Relaxed structures from a DFT study of these cases:
- Si in place of one Ru atom 1.3 Å below the Al-terminated RuAl(100) surface
- Si in place of one Ru atom 4.3 Å below the Al-terminated RuAl(100) surface

They can include metastable forms, forms that only their symmetry keeps from distorting, and reference structures, such as a clean host or a free molecule. Many lattices were held, and may come from another functional. Learned potentials proposed many of the starting structures, and made any amorphous part.

A slab (40 Al, 31 Ru and 1 Si atoms), relaxed in rev-vdW-DF2 with the first 24 atoms held:
72
Lattice="8.4615 0 0 0 8.4615 0 0 0 25.5" pbc="T T F"
Al 0 0 5.5
Al 4.231 0 5.5
Al 2.115 2.115 5.5
Al 6.346 2.115 5.5
Al 0 4.231 5.5
Al 4.231 4.231 5.5
Al 2.115 6.346 5.5
Al 6.346 6.346 5.5
Ru 2.115 0 6.996
Ru 6.346 0 6.996
Ru 0 2.115 6.996
Ru 4.231 2.115 6.996
Ru 2.115 4.231 6.996
Ru 6.346 4.231 6.996
Ru 0 6.346 6.996
Ru 4.231 6.346 6.996
Al 0 0 8.492
Al 4.231 0 8.492
Al 2.115 2.115 8.492
Al 6.346 2.115 8.492
Al 0 4.231 8.492
Al 4.231 4.231 8.492
Al 2.115 6.346 8.492
Al 6.346 6.346 8.492
Ru 2.115 0 9.988
Ru 6.346 0 9.992
Ru 0.001 2.115 9.99
Ru 4.23 2.115 9.99
Ru 2.115 4.231 9.992
Ru 6.346 4.231 9.978
Ru 0 6.347 9.99
Ru 4.23 6.347 9.99
Al 0.033 0 11.476
Al 4.198 0 11.476
Al 2.116 2.083 11.476
Al 6.346 2.141 11.476
Al 4.257 4.231 11.476
Al 8.436 4.231 11.476
Al 6.346 6.32 11.476
Al 2.116 6.379 11.476
Ru 6.346 0 12.896
Ru 2.116 4.231 12.896
Ru 0.001 2.115 12.989
Ru 4.231 2.115 12.989
Ru 6.347 4.23 13.01
Ru 0.001 6.346 12.989
Ru 4.231 6.346 12.989
Ru 2.116 0 13.138
Al 6.346 2.093 14.444
Al 2.116 2.275 14.387
Al 0.022 4.23 14.444
Al 4.21 4.23 14.444
Al 2.116 6.187 14.387
Al 6.346 6.367 14.444
Al 4.39 8.461 14.388
Al 8.302 8.461 14.387
Si 2.115 0.001 15.624
Ru 0.079 2.036 16.029
Ru 4.152 2.036 16.029
Ru 6.347 4.23 16.014
Ru 0.079 6.424 16.028
Ru 4.153 6.424 16.029
Ru 6.346 -0.001 16.075
Ru 2.116 4.231 16.075
Al 6.346 2.119 17.255
Al 4.236 4.23 17.255
Al 8.457 4.23 17.255
Al 6.347 6.34 17.255
Al 0.035 -0.001 17.416
Al 2.115 2.081 17.416
Al 2.116 6.381 17.416
Al 4.196 8.46 17.416

A slab (40 Al, 31 Ru and 1 Si atoms), relaxed in rev-vdW-DF2 with the first 24 atoms held:
72
Lattice="8.4615 0 0 0 8.4615 0 0 0 25.5" pbc="T T F"
Al 0 0 5.5
Al 4.231 0 5.5
Al 2.115 2.115 5.5
Al 6.346 2.115 5.5
Al 0 4.231 5.5
Al 4.231 4.231 5.5
Al 2.115 6.346 5.5
Al 6.346 6.346 5.5
Ru 2.115 0 6.996
Ru 6.346 0 6.996
Ru 0 2.115 6.996
Ru 4.231 2.115 6.996
Ru 2.115 4.231 6.996
Ru 6.346 4.231 6.996
Ru 0 6.346 6.996
Ru 4.231 6.346 6.996
Al 0 0 8.492
Al 4.231 0 8.492
Al 2.115 2.115 8.492
Al 6.346 2.115 8.492
Al 0 4.231 8.492
Al 4.231 4.231 8.492
Al 2.115 6.346 8.492
Al 6.346 6.346 8.492
Ru 0 2.116 9.947
Ru 4.231 6.346 9.947
Ru 2.115 -0.001 9.995
Ru 6.347 -0.001 9.995
Ru 4.231 2.116 9.993
Ru 2.114 4.232 9.995
Ru 6.347 4.232 9.995
Ru 0 6.346 10.097
Al 0 0.101 11.422
Al 0 4.131 11.422
Al 2.216 6.347 11.422
Al 6.245 6.346 11.422
Al 4.231 0.008 11.499
Al 2.123 2.116 11.499
Al 6.339 2.115 11.499
Al 4.231 4.224 11.499
Si 8.461 6.347 12.943
Ru -0.001 2.117 12.983
Ru 4.231 2.116 12.998
Ru 2.043 4.304 12.991
Ru 6.418 4.304 12.991
Ru 4.23 6.348 12.983
Ru 2.043 8.391 12.991
Ru 6.419 8.389 12.99
Al 4.23 0.003 14.461
Al 0 0.114 14.522
Al 2.116 2.117 14.461
Al 6.344 2.117 14.461
Al 8.461 4.118 14.522
Al 4.23 4.231 14.461
Al 2.228 6.348 14.522
Al 6.232 6.347 14.522
Ru 0 6.347 15.845
Ru 4.23 2.117 16.039
Ru 2.106 4.241 16.041
Ru 6.355 4.241 16.042
Ru 2.106 8.454 16.041
Ru 6.355 8.453 16.041
Ru 0 2.116 16.095
Ru 4.23 6.347 16.095
Al 4.231 0.008 17.298
Al 2.122 2.117 17.298
Al 6.339 2.116 17.298
Al 4.23 4.225 17.298
Al 0 4.274 17.291
Al 2.073 6.347 17.291
Al 6.388 6.347 17.291
Al 0 8.42 17.291
